Relaxed structures from a DFT study of MoO2Cl2 adsorbed on Ir(111), with a quarter layer of O in fcc hollows (2×2)

They can include metastable forms and reference structures, such as a clean host or a free molecule. Learned potentials proposed many of the starting structures, and made any amorphous part.

A slab (Cl2Ir64MoO6), relaxed in r2SCAN+rVV10 with the first 32 atoms held:
73
Lattice="10.8437 0 0 -5.4218 9.3909 0 0 0 29" pbc="T T F"
Ir 0 1.565 5
Ir 2.711 1.565 5
Ir 5.422 1.565 5
Ir 8.133 1.565 5
Ir -1.355 3.913 5
Ir 1.355 3.913 5
Ir 4.066 3.913 5
Ir 6.777 3.913 5
Ir -2.711 6.261 5
Ir 0 6.261 5
Ir 2.711 6.261 5
Ir 5.422 6.261 5
Ir -4.066 8.608 5
Ir -1.355 8.608 5
Ir 1.355 8.608 5
Ir 4.066 8.608 5
Ir 1.355 0.783 7.213
Ir 4.066 0.783 7.213
Ir 6.777 0.783 7.213
Ir 9.488 0.783 7.213
Ir 0 3.13 7.213
Ir 2.711 3.13 7.213
Ir 5.422 3.13 7.213
Ir 8.133 3.13 7.213
Ir -1.355 5.478 7.213
Ir 1.355 5.478 7.213
Ir 4.066 5.478 7.213
Ir 6.777 5.478 7.213
Ir -2.711 7.826 7.213
Ir 0 7.826 7.213
Ir 2.711 7.826 7.213
Ir 5.422 7.826 7.213
Ir 5.423 0.001 9.436
Ir -1.35 2.346 9.372
Ir 1.365 2.34 9.418
Ir 4.072 2.342 9.418
Ir 6.782 2.345 9.405
Ir -2.705 4.696 9.368
Ir 0.004 4.695 9.371
Ir 2.716 4.691 9.371
Ir 5.424 4.695 9.372
Ir -1.352 7.028 9.377
Ir 4.068 7.048 9.39
Ir -4.061 7.055 9.401
Ir 1.354 7.056 9.398
Ir -5.408 9.383 9.401
Ir -2.715 9.39 9.447
Ir 2.698 9.381 9.407
Ir 4.07 3.917 11.547
Ir 0.005 1.615 11.611
Ir 2.678 1.6 11.602
Ir 5.467 1.621 11.599
Ir 8.129 1.613 11.605
Ir -1.35 3.919 11.56
Ir 1.338 3.887 11.609
Ir 6.808 3.89 11.602
Ir -2.645 6.264 11.621
Ir -0.06 6.271 11.618
Ir 2.771 6.274 11.621
Ir 5.349 6.278 11.622
Ir -4.062 8.591 11.632
Ir -1.362 8.58 11.613
Ir 1.346 8.599 11.631
Ir 4.058 8.551 11.62
O 1.366 5.486 12.842
O 6.765 5.483 12.835
O 9.484 0.768 12.856
O 2.729 1.582 13.624
O 5.45 1.721 13.635
Mo 4.147 0.493 13.929
Cl -4.14 8.429 13.934
Cl 1.217 8.462 13.95
O -1.332 9.283 15.499

A slab (Cl2Ir64MoO6), relaxed in rev-vdW-DF2 with the first 32 atoms held:
73
Lattice="10.9141 0 0 -5.4571 9.4519 0 0 0 29.1885" pbc="T T F"
Ir 0 1.575 5.033
Ir 2.729 1.575 5.033
Ir 5.457 1.575 5.033
Ir 8.186 1.575 5.033
Ir -1.364 3.938 5.033
Ir 1.364 3.938 5.033
Ir 4.092 3.938 5.033
Ir 6.821 3.938 5.033
Ir -2.729 6.302 5.033
Ir 0 6.302 5.033
Ir 2.729 6.302 5.033
Ir 5.457 6.302 5.033
Ir -4.092 8.664 5.033
Ir -1.364 8.664 5.033
Ir 1.364 8.664 5.033
Ir 4.092 8.664 5.033
Ir 1.364 0.788 7.26
Ir 4.092 0.788 7.26
Ir 6.821 0.788 7.26
Ir 9.55 0.788 7.26
Ir 0 3.15 7.26
Ir 2.729 3.15 7.26
Ir 5.457 3.15 7.26
Ir 8.186 3.15 7.26
Ir -1.364 5.514 7.26
Ir 1.364 5.514 7.26
Ir 4.092 5.514 7.26
Ir 6.821 5.514 7.26
Ir -2.729 7.877 7.26
Ir 0 7.877 7.26
Ir 2.729 7.877 7.26
Ir 5.457 7.877 7.26
Ir -1.359 2.366 9.436
Ir 4.095 2.367 9.436
Ir -2.72 4.723 9.435
Ir 5.455 4.723 9.437
Ir -4.09 7.09 9.428
Ir -5.457 9.45 9.425
Ir -2.721 9.451 9.43
Ir 1.368 2.359 9.479
Ir 6.825 2.358 9.462
Ir 0.007 4.731 9.488
Ir 2.725 4.734 9.485
Ir -1.357 7.09 9.481
Ir 1.367 7.081 9.526
Ir 4.093 7.09 9.478
Ir 0.015 9.439 9.458
Ir 2.72 9.44 9.462
Ir -1.366 3.93 11.623
Ir 4.095 3.933 11.625
Ir -4.092 8.667 11.628
Ir 0.03 1.57 11.68
Ir 2.702 1.576 11.683
Ir 5.499 1.619 11.698
Ir 8.142 1.617 11.702
Ir 1.363 3.905 11.695
Ir 6.822 3.888 11.702
Ir -2.732 6.326 11.67
Ir -0.059 6.298 11.685
Ir 2.794 6.297 11.683
Ir 5.464 6.324 11.675
Ir -1.409 8.65 11.673
Ir 1.369 8.672 11.707
Ir 4.14 8.653 11.672
O 4.107 0.802 12.956
O 9.539 0.803 12.958
O 6.826 5.494 12.962
O -0.289 6.296 13.693
O 3.012 6.297 13.693
Cl 1.361 8.743 14.127
Cl 1.363 3.836 14.151
Mo 1.361 6.29 14.475
O 1.361 6.307 16.166

A slab (Cl2Ir64MoO6), relaxed in vdW-DF2 with the first 32 atoms held:
73
Lattice="11.2731 0 0 -5.6365 9.7628 0 0 0 30.1484" pbc="T T F"
Ir 0 1.627 5.198
Ir 2.818 1.627 5.198
Ir 5.637 1.627 5.198
Ir 8.455 1.627 5.198
Ir -1.409 4.068 5.198
Ir 1.409 4.068 5.198
Ir 4.227 4.068 5.198
Ir 7.045 4.068 5.198
Ir -2.818 6.509 5.198
Ir 0 6.509 5.198
Ir 2.818 6.509 5.198
Ir 5.637 6.509 5.198
Ir -4.227 8.949 5.198
Ir -1.409 8.949 5.198
Ir 1.409 8.949 5.198
Ir 4.227 8.949 5.198
Ir 1.409 0.814 7.499
Ir 4.227 0.814 7.499
Ir 7.045 0.814 7.499
Ir 9.864 0.814 7.499
Ir 0 3.254 7.499
Ir 2.818 3.254 7.499
Ir 5.637 3.254 7.499
Ir 8.455 3.254 7.499
Ir -1.409 5.695 7.499
Ir 1.409 5.695 7.499
Ir 4.227 5.695 7.499
Ir 7.045 5.695 7.499
Ir -2.818 8.136 7.499
Ir 0 8.136 7.499
Ir 2.818 8.136 7.499
Ir 5.637 8.136 7.499
Ir -1.406 2.442 9.737
Ir 4.23 2.444 9.736
Ir -2.809 4.878 9.734
Ir 5.634 4.879 9.737
Ir -4.225 7.322 9.726
Ir -2.809 9.76 9.731
Ir 5.636 9.758 9.724
Ir 1.409 2.437 9.783
Ir 7.047 2.437 9.767
Ir 0.005 4.89 9.79
Ir 2.816 4.891 9.785
Ir -1.402 7.323 9.784
Ir 1.409 7.317 9.837
Ir 4.223 7.325 9.784
Ir 0.016 9.749 9.764
Ir 2.808 9.752 9.771
Ir -1.406 4.056 11.992
Ir 4.223 4.064 11.993
Ir -4.224 8.951 12.002
Ir 0.079 1.642 12.084
Ir 2.736 1.653 12.086
Ir 5.721 1.708 12.108
Ir 8.361 1.71 12.11
Ir 1.406 4.025 12.074
Ir 7.045 3.991 12.114
Ir -0.067 6.503 12.066
Ir 2.888 6.504 12.066
Ir -2.794 6.557 12.07
Ir 5.611 6.56 12.075
Ir -1.466 8.878 12.074
Ir 4.289 8.885 12.072
Ir 1.417 8.964 12.083
O 4.243 0.831 13.261
O 9.842 0.836 13.267
O 7.047 5.68 13.309
O -0.242 6.5 14.151
O 3.048 6.498 14.152
Cl 1.404 9.022 14.613
Cl 1.401 3.979 14.68
Mo 1.403 6.486 14.987
O 1.402 6.54 16.698
